Relaxed structures from a DFT study of these cases:
- an O vacancy near the interface of amorphous HfO2 on amorphous InGaZn4O7
- an O vacancy with added N near the interface of amorphous HfO2 on amorphous InGaZn4O7

They can include metastable forms and reference structures, such as a clean host or a free molecule. Learned potentials proposed many of the starting structures, and made any amorphous part.

A periodic cell (Ga11Hf40In11NO156Zn44, net moment 1 μB), relaxed in r2SCAN:
263
Lattice="11 0 0 0 11 0 0 0 26.5684" pbc="T T T"
Zn 9.996 0.579 0.122
O 4.484 8.608 0.085
O 2.965 6.51 0.649
O 10.973 7.226 0.58
N 9.603 9.743 0.751
In 1.347 2.604 0.882
O 6.812 9.009 0.944
Zn 7.351 7.126 1.103
O 2.042 9.985 1.058
O 6.15 5.597 1.29
Zn 5.78 1.876 1.441
Zn 2.961 8.37 1.437
O 1.291 4.575 1.478
O 5.208 0.001 1.576
In 7.866 10.612 1.779
O 10.611 1.78 1.894
Zn 4.378 5.947 1.987
Zn 3.301 0.099 2.089
Zn 10.045 8.166 2.099
O 7.601 1.565 2.452
O 2.485 1.836 2.485
O 5.185 3.382 2.499
Zn 5.522 9.127 2.517
O 8.764 4.235 2.668
Zn 6.787 4.416 2.727
Ga 9.152 2.48 2.802
O 8.396 7.348 2.785
O 4.233 7.791 2.875
Zn 1.399 5.232 3.238
O 3.374 5.449 3.641
Zn 0.823 1.867 3.651
O 0.043 6.506 3.702
O 6.963 9.967 3.659
In 3.6 3.219 3.751
O 10.223 9.212 3.894
O 3.892 10.613 3.963
In 8.973 5.783 4.116
Zn 5.684 0.283 4.364
O 1.6 3.541 4.423
O 9.887 1.913 4.494
O 2.139 8.38 4.533
Zn 8.179 8.749 4.532
O 7.003 4.928 4.633
Ga 3.57 7.072 4.608
Zn 10.101 10.972 4.714
Ga 0.35 7.973 4.753
O 4.957 2.105 5.006
O 1.193 0.329 5.073
Ga 2.666 10.063 5.151
Zn 6.298 3.4 5.487
O 8.212 7.227 5.694
O 4.988 7.409 5.725
Zn 0.96 4.729 5.905
O 9.962 4.984 5.867
Zn 9.5 3.095 6.113
Zn 6.466 6.174 6.125
O 8.841 10.402 6.084
O 2.31 6.113 6.282
O 5.944 10.879 6.367
Ga 1.128 1.384 6.625
O 0.037 7.969 6.561
O 7.708 2.436 6.717
Zn 4.622 1.342 6.757
Zn 5.31 9.016 6.752
Ga 7.631 0.517 6.923
O 0.401 3.025 6.922
O 5.293 4.52 6.895
O 3.245 9.528 6.856
In 9.422 6.594 7.334
O 2.8 1.16 7.378
Zn 10.159 9.592 7.37
Zn 3.649 5.317 7.482
Zn 1.931 7.671 7.556
O 0.047 0.331 7.694
O 7.583 5.541 7.975
O 6.311 8.362 8.34
In 6.539 3.668 8.427
O 5.192 2.029 8.495
Ga 2.634 10.48 8.451
O 7.67 0.28 8.735
Zn 0.609 3.899 8.719
O 10.662 5.592 8.727
O 9.37 8.408 8.749
O 3.456 6.913 8.849
O 1.419 9.114 8.816
O 2.572 4.159 8.89
Zn 3.282 2.371 9.214
Ga 0.211 0.939 9.437
Zn 4.609 8.364 9.456
Zn 5.723 0.557 9.615
In 6.715 6.469 9.624
O 4.169 10.262 9.575
O 2.018 0.787 9.819
O 10.65 2.609 9.817
In 7.679 9.356 9.802
O 5.328 4.896 10.037
In 10.928 8.951 10.313
Zn 8.257 1.35 10.438
O 7.351 3.116 10.402
O 10.082 10.89 10.387
In 3.272 5.519 10.452
Ga 10.271 5.922 10.471
O 8.418 6.119 10.879
O 6.035 8.01 10.859
O 4.061 2.094 11.034
O 0.532 7.118 11.068
O 6.88 10.995 11.089
Zn 5.562 3.349 11.367
O 8.928 8.875 11.499
In 3.323 10.983 11.525
Zn 8.408 4.259 11.631
O 10.41 4.55 11.716
Zn 10.757 2.623 11.781
O 1.578 9.794 11.914
O 2.283 4.588 12.078
O 3.704 6.899 12.083
Zn 2.053 7.954 12.183
O 9.074 1.586 12.308
Zn 9.421 10.621 12.269
Zn 2.733 2.658 12.401
Zn 8.307 7.39 12.549
Ga 5.158 7.946 12.596
O 4.713 9.742 12.584
O 1.012 1.809 12.963
Zn 6.388 10.773 12.952
Zn 0.562 5.432 13.07
O 5.131 3.999 13.168
O 6.557 7.014 13.406
O 3.71 0.935 13.455
O 8.17 4.082 13.551
Zn 3.468 5.102 13.62
Zn 1.056 10.842 13.694
O 6.542 1.606 13.793
O 1.405 7.092 13.784
Ga 8.277 2.253 13.896
O 9.564 6.64 13.854
O 10.222 9.941 13.893
Zn 6.473 5.075 13.963
O 7.194 9.575 14.276
O 2.939 3.191 14.398
Zn 10.755 8.087 14.351
O 10.933 4.236 14.613
Zn 4.08 10.253 14.596
Hf 4.802 2.228 14.679
O 4.538 8.185 14.698
O 2.2 9.689 14.87
Hf 1.125 2.656 14.993
O 9.356 1.517 15.198
Hf 9.272 5.22 15.305
O 3.13 5.732 15.444
Hf 2.607 7.691 15.425
Hf 8.775 10.282 15.397
Hf 6.538 7.828 15.524
O 0.993 0.806 15.58
O 7.261 5.863 15.593
O 4.766 0.675 16.017
O 5.107 3.745 16.051
O 8.494 8.31 16.107
O 8.2 3.718 16.221
O 0.671 7.924 16.164
O 7.544 0.455 16.514
O 10.258 9.96 16.689
O 1.837 3.282 16.812
Hf 1.325 10.24 16.874
O 5.416 6.576 17.021
O 5.89 9.105 16.989
Hf 3.398 4.596 17.125
O 9.802 5.979 17.065
Hf 8.748 2.038 17.245
O 2.942 8.767 17.178
Hf 6.626 4.714 17.379
Hf 10.158 7.954 17.508
Hf 5.866 0.064 17.647
O 1.967 0.683 18.047
O 10.273 3.479 18.084
Hf 4.5 7.925 18.192
O 10.204 1.009 18.301
O 2.985 6.215 18.293
O 7.287 2.896 18.356
Hf 0.94 2.274 18.536
O 4.913 4.271 18.511
O 7.723 5.822 18.737
O 0.415 9.294 18.692
O 8.771 8.651 18.907
O 7.549 0.34 18.966
O 4.807 9.868 18.988
O 5.106 1.5 19.208
O 2.353 3.791 19.214
Hf 9.611 5.09 19.171
O 0.21 6.643 19.175
Hf 9.39 10.582 19.554
O 5.662 7.393 19.83
Hf 1.859 5.68 20.039
Hf 4.221 3.237 20.111
Hf 7.262 2.009 20.318
Hf 7.695 7.647 20.273
O 8.685 3.638 20.436
O 2.46 10.453 20.448
Hf 1.208 8.902 20.485
O 0.721 1.986 20.556
O 2.796 7.572 20.559
Hf 4.432 10.994 20.565
O 9.022 1.127 20.841
O 10.987 4.641 20.778
O 9.009 6.372 20.933
O 10.881 10.399 21.027
O 5.941 3.429 21.119
O 3.592 5.005 21.174
O 3.441 1.677 21.31
O 8.386 9.521 21.279
O 6.244 0.518 21.423
Hf 10.083 2.714 21.568
Hf 4.726 7.395 21.662
Hf 1.678 0.704 21.939
O 4.758 9.449 21.897
O 10.916 7.951 22.044
O 6.758 7.976 22.145
O 1.435 5.96 22.329
Hf 10.269 5.873 22.444
O 5.777 5.893 22.616
O 1.692 9.608 22.624
O 7.87 2.517 22.712
Hf 6.685 10.024 22.689
Hf 9.952 9.887 22.821
O 10.883 1.157 22.966
O 1.883 3.204 23.035
Hf 6.596 4.1 22.965
Hf 3.022 4.739 23.137
O 10.356 3.872 23.256
O 3.571 7.22 23.343
O 8.339 5.505 23.431
Hf 1.539 7.79 23.439
O 8.351 10.902 23.57
O 4.697 3.53 23.656
O 8.87 8.322 23.796
O 2.311 0.828 23.958
Hf 7.164 7.092 24.09
O 5.798 0.592 24.226
Hf 0.629 2.443 24.488
O -0.001 6.711 24.511
O 6.141 8.912 24.49
Hf 7.697 1.524 24.616
O 10.991 9.621 24.651
Hf 4.038 1.919 24.825
Zn 9.208 4.154 24.928
O 2.517 5.613 24.913
O 7.296 3.614 24.989
O 5.655 6.116 25.214
O 2.235 8.401 25.242
O 9.55 1.925 25.292
Hf 3.948 7.133 25.457
Hf 9.887 8.129 25.609
Hf 1.945 10.394 25.585
O 2.438 2.87 25.656
O 0.023 4.08 25.775
O 3.817 0.117 25.858
O 8.228 7.024 25.914
O 0.792 0.985 26.113
Hf 5.661 10.194 26.058
Zn 5.962 4.421 26.249
O 5.187 2.617 26.305
O 7.34 0.43 26.363
Hf 1.092 5.715 26.396

A periodic cell (Ga11Hf40In11NO156Zn44, charge -1), relaxed in r2SCAN:
263
Lattice="11 0 0 0 11 0 0 0 26.5684" pbc="T T T"
O 4.401 8.617 0.053
Zn 10.081 0.52 0.19
O 2.958 6.489 0.638
O 10.966 7.206 0.564
N 9.599 9.711 0.668
In 1.384 2.614 0.873
O 6.698 8.973 0.959
Zn 7.372 7.143 1.118
O 2.037 9.987 1.076
O 6.163 5.601 1.303
Zn 5.849 1.835 1.388
Zn 2.93 8.352 1.428
O 1.277 4.577 1.462
O 5.17 10.999 1.582
In 7.908 10.526 1.678
O 10.666 1.791 1.914
Zn 4.392 5.976 1.969
Zn 10.088 8.349 2.044
Zn 3.293 0.096 2.102
O 7.646 1.491 2.418
O 2.511 1.846 2.48
O 5.246 3.321 2.493
Zn 5.49 9.152 2.541
O 8.776 4.201 2.669
Zn 6.807 4.399 2.717
Ga 9.162 2.44 2.785
O 8.477 7.362 2.768
O 4.207 7.793 2.877
Zn 1.45 5.207 3.217
Zn 0.843 1.872 3.648
O 3.421 5.429 3.633
O 6.987 9.957 3.633
In 3.646 3.203 3.733
O 0.104 6.432 3.795
O 10.256 9.2 3.925
O 3.917 10.614 3.981
In 9.016 5.771 4.088
Zn 5.731 0.289 4.335
O 1.645 3.526 4.432
Zn 8.191 8.7 4.448
O 9.894 1.904 4.497
O 7.028 4.931 4.624
Ga 3.576 7.059 4.608
O 2.152 8.376 4.554
Zn 10.105 10.967 4.71
Ga 0.368 7.951 4.767
O 4.992 2.097 5.008
O 1.216 0.329 5.073
Ga 2.682 10.06 5.156
Zn 6.32 3.405 5.477
O 8.234 7.224 5.678
O 5.002 7.406 5.719
Zn 0.958 4.735 5.872
O 9.958 4.968 5.879
Zn 9.509 3.081 6.104
Zn 6.489 6.177 6.103
O 8.869 10.427 6.108
O 2.33 6.107 6.273
O 5.962 10.874 6.363
Ga 1.149 1.381 6.621
O 0.056 7.96 6.581
Zn 4.638 1.33 6.749
O 7.716 2.439 6.73
Zn 5.329 9.016 6.737
Ga 7.641 0.519 6.929
O 0.412 3.016 6.917
O 5.312 4.521 6.889
O 3.255 9.524 6.867
In 9.432 6.586 7.325
O 2.819 1.162 7.387
Zn 10.162 9.586 7.363
Zn 3.662 5.307 7.472
Zn 1.948 7.668 7.553
O 0.101 0.304 7.706
O 7.594 5.542 7.979
O 6.317 8.363 8.341
In 6.554 3.664 8.418
O 5.204 2.027 8.493
Ga 2.636 10.477 8.454
O 7.673 0.281 8.744
Zn 0.616 3.897 8.704
O 10.666 5.587 8.732
O 3.47 6.903 8.845
O 9.375 8.407 8.753
O 1.451 9.092 8.846
O 2.581 4.154 8.886
Zn 3.294 2.366 9.207
Ga 0.223 0.935 9.441
Zn 4.611 8.364 9.45
Zn 5.726 0.556 9.616
In 6.716 6.468 9.619
O 4.177 10.261 9.579
O 2.027 0.783 9.83
O 10.659 2.606 9.811
In 7.682 9.354 9.802
O 5.333 4.892 10.037
In 10.931 8.945 10.31
Zn 8.255 1.346 10.444
O 7.355 3.114 10.402
In 3.277 5.514 10.448
O 10.092 10.888 10.392
Ga 10.268 5.916 10.471
O 8.416 6.117 10.883
O 6.033 8.004 10.859
O 4.065 2.093 11.033
O 0.521 7.114 11.081
O 6.878 10.991 11.094
Zn 5.563 3.348 11.365
O 8.925 8.873 11.501
In 3.324 10.976 11.526
Zn 8.403 4.259 11.636
O 10.404 4.545 11.718
Zn 10.751 2.619 11.776
O 1.579 9.787 11.921
O 2.279 4.584 12.071
O 3.701 6.894 12.081
Zn 2.049 7.947 12.192
O 9.07 1.581 12.313
Zn 9.422 10.617 12.271
Zn 2.728 2.652 12.393
Zn 8.305 7.388 12.555
Ga 5.156 7.937 12.596
O 4.712 9.733 12.587
O 1.008 1.801 12.953
Zn 6.385 10.767 12.956
Zn 0.552 5.43 13.075
O 5.125 3.995 13.166
O 6.554 7.007 13.408
O 3.705 0.923 13.453
O 8.16 4.075 13.552
Zn 3.459 5.094 13.617
Zn 1.055 10.828 13.694
O 6.536 1.603 13.796
O 1.403 7.083 13.792
Ga 8.273 2.248 13.905
O 9.56 6.633 13.861
O 10.216 9.93 13.894
Zn 6.464 5.069 13.969
O 7.19 9.568 14.276
O 2.928 3.179 14.39
Zn 10.753 8.077 14.365
O 10.921 4.226 14.61
Zn 4.074 10.242 14.6
Hf 4.793 2.221 14.679
O 4.532 8.175 14.702
O 2.196 9.67 14.872
Hf 1.112 2.644 14.986
O 9.356 1.51 15.203
Hf 9.261 5.21 15.312
O 3.125 5.719 15.438
Hf 2.603 7.678 15.443
Hf 8.77 10.274 15.4
Hf 6.527 7.824 15.536
O 0.994 0.79 15.565
O 7.251 5.857 15.598
O 4.758 0.668 16.015
O 5.093 3.734 16.049
O 8.484 8.306 16.113
O 8.188 3.704 16.219
O 0.668 7.908 16.174
O 7.533 0.45 16.506
O 10.259 9.947 16.682
O 1.816 3.276 16.8
Hf 1.321 10.235 16.88
O 5.407 6.58 17.026
O 5.881 9.103 16.994
Hf 3.382 4.585 17.126
O 9.793 5.976 17.064
O 2.938 8.772 17.185
Hf 8.73 2.028 17.261
Hf 6.617 4.71 17.387
Hf 10.152 7.95 17.521
Hf 5.859 0.064 17.652
O 1.959 0.691 18.035
O 10.254 3.475 18.089
Hf 4.488 7.918 18.212
O 10.199 1.001 18.294
O 2.968 6.213 18.269
O 7.275 2.903 18.364
Hf 0.925 2.275 18.536
O 4.899 4.272 18.507
O 7.713 5.809 18.729
O 0.408 9.299 18.698
O 8.763 8.656 18.909
O 7.553 0.361 18.955
O 4.802 9.869 18.989
O 5.091 1.5 19.199
O 2.342 3.795 19.194
Hf 9.595 5.091 19.182
O 0.193 6.646 19.168
Hf 9.389 10.583 19.566
O 5.664 7.401 19.838
Hf 1.843 5.681 20.037
Hf 4.208 3.237 20.113
Hf 7.255 2.016 20.335
Hf 7.69 7.674 20.303
O 8.677 3.644 20.443
O 2.447 10.469 20.427
O 0.714 1.987 20.549
O 2.807 7.575 20.514
Hf 1.211 8.906 20.496
Hf 4.418 10.999 20.563
O 9.019 1.136 20.841
O 10.982 4.641 20.773
O 8.995 6.379 20.938
O 10.873 10.403 21.033
O 5.927 3.44 21.114
O 3.565 4.993 21.166
O 3.431 1.682 21.309
O 8.371 9.529 21.273
O 6.235 0.52 21.412
Hf 10.085 2.724 21.569
Hf 4.716 7.407 21.674
Hf 1.667 0.699 21.946
O 4.741 9.463 21.897
O 10.892 7.967 22.038
O 6.742 7.995 22.162
O 1.424 5.979 22.306
Hf 10.253 5.887 22.472
O 5.758 5.898 22.602
O 1.716 9.594 22.591
O 7.839 2.523 22.711
Hf 6.649 10.048 22.718
Hf 9.926 9.89 22.831
O 10.867 1.161 22.962
O 1.841 3.198 23.012
Hf 6.578 4.109 22.973
Hf 2.984 4.728 23.128
O 10.329 3.879 23.256
O 3.546 7.242 23.335
O 8.314 5.514 23.429
Hf 1.494 7.799 23.457
O 4.672 3.538 23.64
O 8.329 10.917 23.573
O 8.84 8.359 23.825
O 2.302 0.819 23.948
Hf 7.166 7.108 24.117
O 5.769 0.59 24.195
Hf 0.604 2.436 24.496
O 10.963 6.7 24.479
O 6.103 8.909 24.5
Hf 7.698 1.527 24.647
O 0.018 9.602 24.603
Hf 4.033 1.917 24.81
Zn 9.191 4.182 24.935
O 2.49 5.621 24.886
O 7.294 3.619 24.999
O 5.641 6.111 25.214
O 9.549 1.886 25.315
O 2.195 8.382 25.258
Hf 3.927 7.126 25.437
O 2.428 2.896 25.619
Hf 1.939 10.381 25.608
Hf 9.844 8.22 25.692
O 10.995 4.075 25.769
O 3.795 0.134 25.863
O 8.22 7.015 25.92
O 0.826 1.002 26.11
Hf 5.612 10.178 26.075
O 5.164 2.633 26.292
Zn 5.949 4.427 26.26
O 7.229 0.478 26.371
Hf 1.061 5.719 26.371

A periodic cell (Ga11Hf40In11NO156Zn44, charge +3), relaxed in r2SCAN:
263
Lattice="11 0 0 0 11 0 0 0 26.5684" pbc="T T T"
O 4.958 8.55 0.153
Zn 10.014 0.917 0.33
O 10.946 7.009 0.479
O 3.182 6.486 0.582
In 1.566 2.583 0.881
Zn 7.602 6.612 0.989
N 9.733 9.344 1.019
O 2.275 9.769 1.081
O 6.245 5.32 1.197
Zn 5.013 2.039 1.322
O 5.246 0.128 1.453
O 1.507 4.547 1.482
Zn 3.458 8.32 1.51
O 9.345 10.576 1.636
In 7.319 0.055 1.88
O 10.753 2.006 1.938
Zn 4.395 5.609 1.988
Zn 10.233 7.925 2.245
Zn 3.346 10.922 2.186
O 4.9 3.558 2.436
O 2.617 1.75 2.494
O 7.563 2.009 2.524
Zn 6.844 4.064 2.643
O 8.901 4.391 2.63
O 8.075 7.331 2.715
Ga 9.273 2.633 2.859
O 4.519 7.528 2.936
Zn 1.296 5.201 3.244
Zn 6.287 8.068 3.206
Zn 0.877 1.804 3.631
O 10.943 6.57 3.602
O 3.247 5.412 3.699
O 6.955 9.883 3.666
In 3.535 3.223 3.915
O 3.858 10.524 4.007
O 10.205 9.152 4.064
In 8.847 5.809 4.154
O 1.514 3.505 4.429
Zn 5.602 0.092 4.457
O 9.896 1.915 4.511
O 6.932 4.863 4.542
O 2.164 8.305 4.506
Ga 3.581 6.985 4.64
Zn 10.135 10.986 4.659
Ga 0.379 7.922 4.816
Zn 8.315 8.975 4.853
O 4.96 2.057 4.983
O 1.199 0.308 5.075
Ga 2.629 9.994 5.19
Zn 6.322 3.341 5.481
O 5.078 7.426 5.642
O 8.178 7.235 5.676
O 9.957 5.007 5.846
Zn 0.959 4.715 5.951
Zn 9.517 3.104 6.126
O 8.874 10.444 6.119
Zn 6.441 6.096 6.152
O 2.325 6.092 6.301
O 5.96 10.851 6.407
Ga 1.121 1.384 6.627
O 0.059 7.908 6.611
O 7.714 2.446 6.724
Zn 4.628 1.339 6.766
Zn 5.289 8.974 6.803
O 0.401 3.03 6.946
O 5.272 4.483 6.864
O 3.241 9.463 6.875
Ga 7.639 0.542 6.951
O 2.8 1.12 7.347
In 9.407 6.58 7.353
Zn 10.246 9.589 7.415
Zn 3.639 5.268 7.515
Zn 1.939 7.64 7.617
O 0.027 0.363 7.704
O 7.551 5.542 7.94
In 6.525 3.664 8.429
O 6.311 8.339 8.356
O 5.187 2.021 8.501
Ga 2.637 10.469 8.453
O 7.678 0.292 8.749
O 10.625 5.551 8.74
O 9.353 8.402 8.729
Zn 0.604 3.882 8.756
O 1.373 9.138 8.802
O 2.569 4.146 8.891
O 3.448 6.911 8.866
Zn 3.282 2.364 9.226
Ga 0.224 0.934 9.46
Zn 4.613 8.354 9.488
Zn 5.745 0.547 9.61
In 6.718 6.458 9.629
O 4.185 10.256 9.554
O 2.038 0.789 9.807
In 7.677 9.353 9.801
O 10.705 2.602 9.9
O 5.316 4.893 9.998
In 10.89 8.93 10.314
Zn 8.272 1.385 10.423
O 7.359 3.14 10.396
O 10.085 10.874 10.382
In 3.265 5.495 10.453
Ga 10.271 5.896 10.488
O 8.415 6.111 10.884
O 6.054 8.004 10.872
O 4.045 2.121 11.048
O 0.557 7.104 11.022
O 6.91 0.003 11.092
Zn 5.574 3.357 11.353
In 3.36 0.021 11.498
O 8.917 8.855 11.497
Zn 8.409 4.265 11.663
O 10.419 4.561 11.77
Zn 10.81 2.637 11.865
O 1.616 9.824 11.887
O 2.274 4.587 12.096
O 3.72 6.895 12.079
Zn 2.087 7.973 12.08
Zn 9.343 10.637 12.228
O 9.097 1.628 12.279
Zn 2.765 2.675 12.488
O 4.706 9.768 12.542
Zn 8.252 7.376 12.551
Ga 5.156 7.98 12.587
Zn 6.37 10.784 12.94
O 5.155 4.029 13.127
Zn 0.584 5.513 13.075
O 1.014 1.817 13.163
O 3.74 0.983 13.455
Zn 3.541 5.191 13.534
O 6.497 7.024 13.458
O 8.19 4.122 13.593
Zn 1.037 10.832 13.558
O 1.379 7.246 13.712
O 6.565 1.617 13.76
O 9.551 6.684 13.848
O 10.212 10.024 13.841
Ga 8.288 2.286 13.853
Zn 6.467 5.058 14.067
Zn 10.708 8.169 14.286
O 7.171 9.597 14.273
O 3.015 3.254 14.47
Zn 4.058 10.351 14.632
Hf 4.863 2.26 14.673
O 0.015 4.355 14.681
O 4.489 8.358 14.721
O 2.088 9.989 14.997
Hf 1.187 2.802 15.098
O 9.334 1.519 15.151
Hf 9.312 5.304 15.339
O 3.161 5.913 15.304
Hf 2.54 7.84 15.357
Hf 8.75 10.353 15.359
Hf 6.508 7.872 15.527
O 7.312 5.938 15.651
O 5.287 3.86 15.924
O 4.789 0.744 16.041
O 0.625 7.911 16.095
O 8.476 8.37 16.096
O 8.289 3.785 16.243
O 0.871 1.28 16.29
O 7.564 0.474 16.555
O 10.29 10.03 16.581
O 1.995 3.523 16.873
Hf 3.569 4.788 16.945
O 5.328 6.539 16.974
O 5.869 9.088 17.035
Hf 1.317 10.373 17.006
O 9.835 6.037 17.145
Hf 8.832 2.062 17.184
O 2.858 8.785 17.187
Hf 6.689 4.701 17.377
Hf 10.106 8.052 17.404
Hf 5.863 0.051 17.678
O 10.327 3.502 18.069
Hf 4.429 7.914 18.188
O 10.173 1.014 18.344
O 7.308 2.82 18.291
O 3.006 6.185 18.276
O 2.074 0.562 18.43
Hf 1.023 2.268 18.394
O 4.943 4.232 18.428
O 0.327 9.372 18.642
O 7.737 5.825 18.778
O 8.776 8.646 18.881
O 7.5 0.198 19.013
O 4.653 9.873 18.971
O 5.128 1.462 19.204
Hf 9.647 5.085 19.172
O 0.377 6.805 19.341
O 2.322 3.701 19.359
Hf 9.399 10.576 19.547
O 5.688 7.394 19.746
Hf 4.237 3.2 20.016
Hf 1.929 5.617 20.026
Hf 7.225 1.934 20.241
Hf 7.712 7.585 20.184
Hf 1.155 8.707 20.332
O 8.644 3.628 20.373
O 0.614 2.023 20.49
O 2.883 7.563 20.462
Hf 4.356 10.918 20.599
O 8.983 1.074 20.846
O 10.968 4.634 20.752
O 9.098 6.414 20.925
O 10.981 10.354 21.036
O 5.946 3.349 21.084
O 2.444 10.167 21.088
O 3.398 1.652 21.213
O 3.687 5.024 21.153
O 8.454 9.491 21.276
O 6.18 0.474 21.391
Hf 9.996 2.705 21.534
Hf 4.766 7.326 21.581
Hf 1.596 0.863 21.821
O 4.813 9.366 21.867
O 0.206 8.007 22.024
O 6.815 7.945 22.065
O 1.485 5.883 22.284
Hf 10.329 5.825 22.406
O 5.91 5.856 22.516
Hf 6.698 9.974 22.605
O 7.936 2.474 22.704
Hf 9.925 9.902 22.743
Hf 6.626 4.046 22.895
O 10.826 1.166 22.95
O 2.004 3.111 23.041
Hf 3.09 4.748 23.096
O 10.416 3.854 23.219
O 3.653 7.109 23.26
O 8.414 5.468 23.422
O 4.726 3.529 23.577
Hf 1.603 7.609 23.559
O 8.34 10.859 23.569
O 8.957 8.284 23.728
O 2.22 0.682 23.869
Hf 7.198 7.061 23.967
O 5.724 0.603 24.138
O 0.4 9.376 24.215
O 0.043 6.632 24.437
O 6.125 8.898 24.398
Hf 0.603 2.446 24.468
Hf 7.694 1.482 24.585
Hf 3.881 1.888 24.582
O 2.485 5.776 24.815
O 7.293 3.551 24.923
Zn 9.204 4.146 24.886
O 5.737 6.06 25.098
O 2.63 8.554 25.073
O 9.506 1.932 25.31
Hf 4.125 7.169 25.455
Hf 9.944 8.061 25.529
O 2.429 2.955 25.554
Hf 1.812 10.324 25.704
O 3.693 0.181 25.827
O 0.011 4.072 25.757
O 8.218 7.059 25.856
Hf 5.519 10.313 25.852
O 0.828 1.078 26.133
O 5.046 2.597 26.109
Zn 5.933 4.327 26.106
O 7.285 0.211 26.28
Hf 1.169 5.602 26.395
O 10.595 9.75 26.512
